Relaxed crystal structures

BiF3 (P63/mmc), relaxed in r2SCAN+rVV10:
{"group": "P6_3/mmc", "cell": {"a": 4.063, "c": 7.13}, "sites": [["Bi", "2c", "1/3", "2/3", 0.25], ["F", "2b", 0, 0, 0.25], ["F", "4f", "1/3", "2/3", 0.5785]]}

KBiF4 (P4/mmm), relaxed in r2SCAN+rVV10:
{"group": "P4/mmm", "cell": {"a": 3.966, "c": 6.141}, "sites": [["K", "1a", 0, 0, 0], ["Bi", "1d", 0.5, 0.5, 0.5], ["F", "4i", 0, 0.5, 0.2861]]}

Bi(BF4)F2 (Cm), relaxed in r2SCAN+rVV10:
{"group": "Cm", "cell": {"a": 5.178, "b": 6.958, "c": 6.282, "beta": 100.49}, "sites": [["Bi", "2a", 0, 0, 0], ["B", "2a", 0.052, 0, 0.5086], ["F", "2a", 0.2765, 0, 0.6642], ["F", "2a", 0.8366, 0, 0.6232], ["F", "4b", 0.0342, 0.1608, 0.3725], ["F", "4b", 0.1684, 0.3126, 0.9748]]}

Bi(BF4)F2 (P1), relaxed in r2SCAN+rVV10:
{"group": "P1", "cell": {"a": 4.348, "b": 4.264, "c": 6.888, "alpha": 115.68, "beta": 98.4, "gamma": 109.8}, "sites": [["Bi", "1a", 0.035, 0.025, 0.01], ["F", "1a", 0.5796, 0.2267, 0.0873], ["F", "1a", 0.156, 0.505, 0.9482], ["B", "1a", 0.2321, 0.9362, 0.5105], ["F", "1a", 0.3284, 0.6513, 0.3762], ["F", "1a", 0.0258, 0.9961, 0.3676], ["F", "1a", 0.5261, 0.2766, 0.6679], ["F", "1a", 0.0332, 0.7866, 0.624]]}

Bi(BF4)F2 (P1), relaxed in r2SCAN:
{"group": "P1", "cell": {"a": 4.415, "b": 4.303, "c": 6.935, "alpha": 115.92, "beta": 98.48, "gamma": 108.95}, "sites": [["Bi", "1a", 0.035, 0.025, 0.01], ["F", "1a", 0.5632, 0.2071, 0.0816], ["F", "1a", 0.1385, 0.4961, 0.9483], ["B", "1a", 0.2207, 0.9225, 0.5082], ["F", "1a", 0.3123, 0.6317, 0.3756], ["F", "1a", 0.0166, 0.9766, 0.3632], ["F", "1a", 0.5083, 0.255, 0.6605], ["F", "1a", 0.0271, 0.7844, 0.6249]]}

BiBeF5 (P1), relaxed in r2SCAN+rVV10:
{"group": "P1", "cell": {"a": 4.401, "b": 4.69, "c": 6.552, "alpha": 121.55, "beta": 105.74, "gamma": 109.33}, "sites": [["Bi", "1a", 0.035, 0.025, 0.01], ["F", "1a", 0.2235, 0.1302, 0.7488], ["Be", "1a", 0.3515, 0.9878, 0.5422], ["F", "1a", 0.4235, 0.6675, 0.5109], ["F", "1a", 0.0458, -0.2142, 0.2378], ["F", "1a", 0.742, 0.3639, 0.6711], ["F", "1a", 0.5408, 1.0247, 1.1039]]}

Bi(BF4)F2 (P21), relaxed in r2SCAN+rVV10:
{"group": "P2_1", "cell": {"a": 4.326, "b": 11.674, "c": 4.275, "beta": 109.2}, "sites": [["Bi", "2a", 0.7987, 0, 0.5848], ["F", "2a", 0.3016, 0.041, 0.7131], ["F", "2a", 0.956, 0.9714, 0.118], ["B", "2a", 0.7482, 0.2494, 0.0698], ["F", "2a", 0.8945, 0.1859, 0.8778], ["F", "2a", 0.6021, 0.1746, 0.2376], ["F", "2a", 1.001, 0.3086, 0.3186], ["F", "2a", 0.5232, 0.3256, 0.8799]]}

Bi(BF4)F2 (P21), relaxed in r2SCAN+rVV10:
{"group": "P2_1", "cell": {"a": 5.351, "b": 5.006, "c": 7.567, "beta": 96.34}, "sites": [["Bi", "2a", 0.2291, 0.25, -0.1429], ["F", "2a", 0.4369, 1.0137, 0.0681], ["F", "2a", 0.0815, 0.5915, 0.9894], ["B", "2a", 0.2501, 0.5327, 0.3898], ["F", "2a", 0.6844, 0.9861, 0.4293], ["F", "2a", 0.0459, 0.3725, 0.3244], ["F", "2a", 0.4584, 0.4768, 0.2972], ["F", "2a", 0.1777, 0.7999, 0.3585]]}

La(BF4)F2 (P21), relaxed in r2SCAN+rVV10:
{"group": "P2_1", "cell": {"a": 4.887, "b": 4.131, "c": 10.589, "beta": 106.19}, "sites": [["La", "2a", 0.3633, 0.25, 0.1225], ["F", "2a", 0.6059, 0.7605, 0.1047], ["F", "2a", 0.129, 0.75, 0.9653], ["B", "2a", 0.1135, 0.5316, 0.3401], ["F", "2a", 0.1622, 0.7255, 0.2288], ["F", "2a", -0.1495, 0.3708, 0.2914], ["F", "2a", 0.3309, 0.2978, 0.3566], ["F", "2a", 0.1264, 0.7199, 0.4431]]}
